Relaxed surfaces of Zr2Si2Sc2GeSe (Pmmn)

Miller indices refer to the conventional cell with roughly a = 3.8 Å, b = 3.8 Å, c = 21.0 Å. A slab's termination, or an adsorbate's site, needn't be the most stable one. Unless it was free, the lattice is the bulk crystal's, which may come from another functional.

A (001) slab (2 Ge, 4 Sc, 2 Se, 4 Si and 4 Zr atoms), relaxed in r2SCAN:
16
Lattice="3.7839 0 0 0 3.8571 0 0 0 33.5531" pbc="T T F"
Se 2.838 0.964 7.348
Sc 0.946 2.893 7.787
Ge 0.946 2.893 10.317
Sc 2.838 0.964 10.44
Zr 0.946 2.893 12.958
Si 2.838 0.964 13.418
Si 0.946 0.964 15.1
Zr 2.838 2.893 15.708
Zr 0.946 0.964 17.845
Si 2.838 2.893 18.453
Si 0.946 2.893 20.135
Zr 2.838 0.964 20.595
Sc 0.946 2.893 23.114
Ge 2.838 0.964 23.236
Sc 2.838 0.964 25.766
Se 0.946 2.893 26.205

A (111) slab (8 Ge, 16 Sc, 8 Se, 16 Si and 16 Zr atoms), relaxed in r2SCAN:
64
Lattice="5.4033 0 0 2.6499 21.3754 0 0 0 24.8695" pbc="T T F"
Si 1.268 3.927 7.52
Zr 3.947 4.494 7.74
Ge 3.964 7.103 7.652
Sc 1.255 6.945 8.079
Se 1.286 9.861 8.124
Si 5.309 20.252 8.161
Sc 3.986 9.662 8.361
Se 3.988 12.526 8.406
Zr 7.959 20.834 8.438
Si 5.33 2.15 8.476
Ge 6.683 15.361 8.579
Zr 2.629 1.589 8.703
Sc 6.687 12.706 8.686
Sc 3.973 15.35 8.992
Si 3.928 18.495 9.154
Zr 6.626 17.939 9.285
Si 3.993 3.663 10.266
Zr 1.282 4.138 10.284
Sc 3.983 6.591 10.553
Ge 1.287 6.761 10.7
Sc 1.306 9.349 10.878
Si 2.623 19.869 10.911
Se 4.007 9.524 10.97
Zr 5.32 20.504 10.957
Zr 5.361 1.243 11.238
Sc 4.013 12.37 11.207
Se 6.714 12.176 11.253
Si 2.666 1.851 11.374
Sc 6.711 15.118 11.489
Ge 4.012 14.939 11.588
Zr 4.018 17.576 11.856
Si 6.712 18.032 11.972
Si 1.341 3.343 12.897
Zr 4.035 3.8 13.014
Ge 4.041 6.436 13.281
Sc 1.342 6.258 13.38
Si 5.387 19.525 13.496
Se 1.339 9.199 13.616
Zr 2.692 20.133 13.632
Sc 4.04 9.005 13.662
Zr 2.733 0.872 13.913
Se 4.047 11.852 13.899
Si 5.43 1.507 13.958
Sc 6.747 12.027 13.991
Ge 6.767 14.615 14.17
Sc 4.07 14.784 14.316
Zr 6.771 17.237 14.585
Si 4.06 17.712 14.604
Zr 1.427 3.436 15.585
Si 4.125 2.88 15.715
Sc 4.08 6.026 15.877
Sc 1.366 8.669 16.183
Zr 5.424 19.787 16.166
Ge 1.37 6.014 16.291
Zr 0.094 0.542 16.432
Si 2.723 19.226 16.393
Se 4.065 8.849 16.463
Sc 4.067 11.714 16.508
Si 2.744 1.123 16.708
Se 6.767 11.515 16.745
Sc 6.798 14.431 16.791
Zr 4.106 16.881 17.13
Ge 4.089 14.272 17.217
Si 6.785 17.449 17.35

A (112) slab (8 Ge, 16 Sc, 8 Se, 16 Si and 16 Zr atoms), relaxed in r2SCAN:
64
Lattice="5.4033 0 0 -0.1034 21.8815 0 0 0 24.8156" pbc="T T F"
Se 1.245 13.76 7.256
Sc 3.944 14.029 7.574
Ge 3.94 16.547 7.81
Si 1.26 4.519 8.044
Si 2.547 21.349 8.023
Sc 1.229 16.418 8.223
Zr 3.935 5.026 8.322
Zr 5.2 21.876 8.372
Ge 3.949 7.601 8.589
Si 5.329 2.64 8.777
Si 1.173 19.477 8.792
Zr 2.627 2.061 8.923
Zr 3.867 18.954 8.853
Sc 1.239 7.401 9.004
Se 1.268 10.216 9.405
Sc 3.969 9.994 9.631
Se 3.972 12.826 9.939
Sc 1.27 13.078 9.921
Sc 3.967 15.844 10.648
Si 3.99 3.914 10.737
Ge 1.269 15.593 10.72
Si 5.28 20.601 10.707
Zr 1.28 4.375 10.817
Zr 2.569 21.22 10.832
Zr 1.269 18.186 11.335
Zr 5.36 1.393 11.387
Sc 3.967 6.761 11.405
Si 3.962 18.638 11.515
Si 2.667 1.977 11.601
Ge 1.271 6.917 11.593
Sc 1.294 9.462 12.089
Se 3.994 9.616 12.226
Se 1.306 12.265 12.59
Sc 4.006 12.419 12.726
Ge 4.028 14.964 13.223
Si 2.633 19.905 13.214
Si 1.338 3.244 13.301
Sc 1.332 15.121 13.41
Zr -0.06 20.488 13.429
Zr 4.031 3.696 13.481
Zr 2.731 0.661 13.983
Zr 4.02 17.507 13.998
Si 0.02 1.28 14.109
Ge 4.031 6.289 14.096
Si 1.31 17.968 14.079
Sc 1.333 6.037 14.167
Sc 4.03 8.803 14.895
Se 1.328 9.055 14.877
Sc 1.331 11.888 15.184
Se 4.032 11.666 15.41
Sc 4.061 14.48 15.812
Zr 2.673 19.82 15.892
Si 4.127 2.404 16.023
Zr 1.433 2.928 15.963
Si -0.03 19.242 16.038
Ge 1.351 14.281 16.227
Zr 0.1 0.005 16.443
Zr 1.365 16.856 16.493
Sc 4.071 5.463 16.593
Si 2.753 0.533 16.792
Si 4.04 17.362 16.772
Ge 1.36 5.335 17.006
Sc 1.356 7.852 17.241
Se 4.055 8.122 17.559

A (110) slab (8 Ge, 16 Sc, 8 Se, 16 Si and 16 Zr atoms), relaxed in r2SCAN with the first 32 atoms held:
64
Lattice="5.4033 0 0 0 21.2041 0 0 0 24.454" pbc="T T F"
Zr 5.377 1.066 10.201
Si 2.676 1.678 10.201
Si 5.377 19.526 10.201
Zr 2.676 20.138 10.201
Si 1.351 3.357 11.552
Zr 4.052 3.829 11.552
Sc 1.351 6.331 11.552
Ge 4.052 6.47 11.552
Sc 4.052 9.059 11.552
Se 1.351 9.277 11.552
Se 4.052 11.928 11.552
Sc 1.351 12.145 11.552
Ge 1.351 14.734 11.552
Sc 4.052 14.874 11.552
Zr 1.351 17.375 11.552
Si 4.052 17.847 11.552
Zr 2.727 1.066 12.902
Si 0.026 1.678 12.902
Si 2.727 19.526 12.902
Zr 0.026 20.138 12.902
Si 4.104 3.357 14.253
Zr 1.403 3.829 14.253
Sc 4.104 6.331 14.253
Ge 1.403 6.47 14.253
Sc 1.403 9.059 14.253
Se 4.104 9.277 14.253
Se 1.403 11.928 14.253
Sc 4.104 12.145 14.253
Ge 4.104 14.734 14.253
Sc 1.403 14.874 14.253
Zr 4.104 17.375 14.253
Si 1.403 17.847 14.253
Si 5.359 1.673 7.451
Si 2.657 19.531 7.451
Zr 2.613 1.03 7.648
Zr 5.314 20.174 7.648
Ge 1.313 6.451 8.564
Ge 4.014 14.753 8.564
Si 3.966 3.277 8.7
Se 4.03 9.264 8.72
Se 1.328 11.94 8.72
Si 1.265 17.927 8.7
Zr 1.26 3.809 8.896
Sc 4.005 6.404 8.937
Sc 1.304 14.8 8.937
Zr 3.962 17.395 8.896
Sc 1.327 9.07 8.951
Sc 4.028 12.134 8.951
Zr 0.079 1.116 15.523
Zr 2.781 20.088 15.523
Si 2.777 1.621 15.78
Si 0.075 19.583 15.78
Zr 4.16 3.858 16.844
Sc 1.444 6.35 16.849
Sc 4.12 9.085 16.849
Sc 1.419 12.12 16.849
Sc 4.146 14.854 16.849
Zr 1.458 17.346 16.844
Si 1.432 3.263 16.98
Si 4.134 17.941 16.98
Se 1.42 9.256 17.087
Se 4.121 11.948 17.087
Ge 4.138 6.449 17.234
Ge 1.437 14.755 17.234

A (113) slab (10 Ge, 20 Sc, 10 Se, 20 Si and 20 Zr atoms), relaxed in r2SCAN:
80
Lattice="5.4033 0 0 2.5465 22.6997 0 0 0 29.1926" pbc="T T F"
Se 3.898 15.294 7.289
Sc 6.596 15.53 7.635
Ge 6.584 18.018 8.135
Sc 3.873 17.862 8.525
Si 2.644 0.032 8.956
Zr 5.298 0.516 9.356
Zr 6.511 20.261 9.482
Si 3.817 20.79 9.484
Si 1.251 5.026 9.565
Se 6.623 14.064 9.781
Zr 3.929 5.493 9.882
Sc 3.922 14.473 9.885
Si 5.322 3.081 10.079
Zr 2.625 2.488 10.153
Ge 3.942 8.017 10.432
Sc 1.233 7.78 10.808
Ge 3.912 16.779 10.91
Sc 6.61 16.945 10.915
Si 2.525 21.672 11.514
Se 1.268 10.485 11.561
Sc 3.968 10.276 11.742
Zr 5.222 22.261 11.735
Zr 3.913 19.23 11.869
Si 6.606 19.62 12.082
Si 3.991 4.116 12.158
Zr 1.276 4.559 12.301
Se 3.961 13.027 12.279
Sc 6.661 13.231 12.39
Zr 5.358 1.542 12.524
Si 2.665 2.089 12.797
Sc 3.977 6.853 13.176
Ge 1.277 7.007 13.311
Ge 6.68 15.667 13.362
Sc 3.978 15.837 13.43
Si 5.285 20.649 13.96
Sc 1.293 9.439 14.161
Zr 2.58 21.23 14.194
Se 3.995 9.577 14.267
Zr 6.674 18.132 14.35
Si 3.974 18.596 14.55
Si 1.326 3.139 14.643
Zr 4.029 3.604 14.843
Se 6.708 12.159 14.926
Zr 2.72 0.505 14.999
Sc 4.006 12.296 15.032
Si 5.418 1.087 15.232
Sc 1.322 5.898 15.763
Ge 4.023 6.068 15.831
Ge 4.023 14.729 15.882
Sc 6.726 14.882 16.016
Si 2.635 19.646 16.395
Zr 5.345 20.194 16.668
Sc 4.042 8.505 16.802
Se 1.339 8.708 16.913
Zr 4.024 17.176 16.891
Si 6.712 17.62 17.034
Si 4.098 2.116 17.11
Zr 1.386 2.505 17.324
Sc 1.332 11.46 17.451
Zr 2.625 22.174 17.458
Se 4.032 11.25 17.632
Si 2.774 0.064 17.678
Sc 4.093 4.791 18.277
Ge 1.388 4.957 18.283
Sc 4.067 13.955 18.385
Ge 6.761 13.719 18.761
Zr 2.675 19.247 19.04
Si 5.381 18.654 19.113
Sc 1.378 7.262 19.307
Zr 6.774 16.242 19.31
Se 4.08 7.672 19.411
Si 4.048 16.709 19.628
Si 1.482 0.946 19.708
Zr 4.192 1.474 19.711
Zr 5.405 21.22 19.836
Si 2.656 21.703 20.237
Sc 1.427 3.874 20.668
Ge 4.119 3.717 21.057
Sc 4.107 6.206 21.558
Se 1.402 6.441 21.904
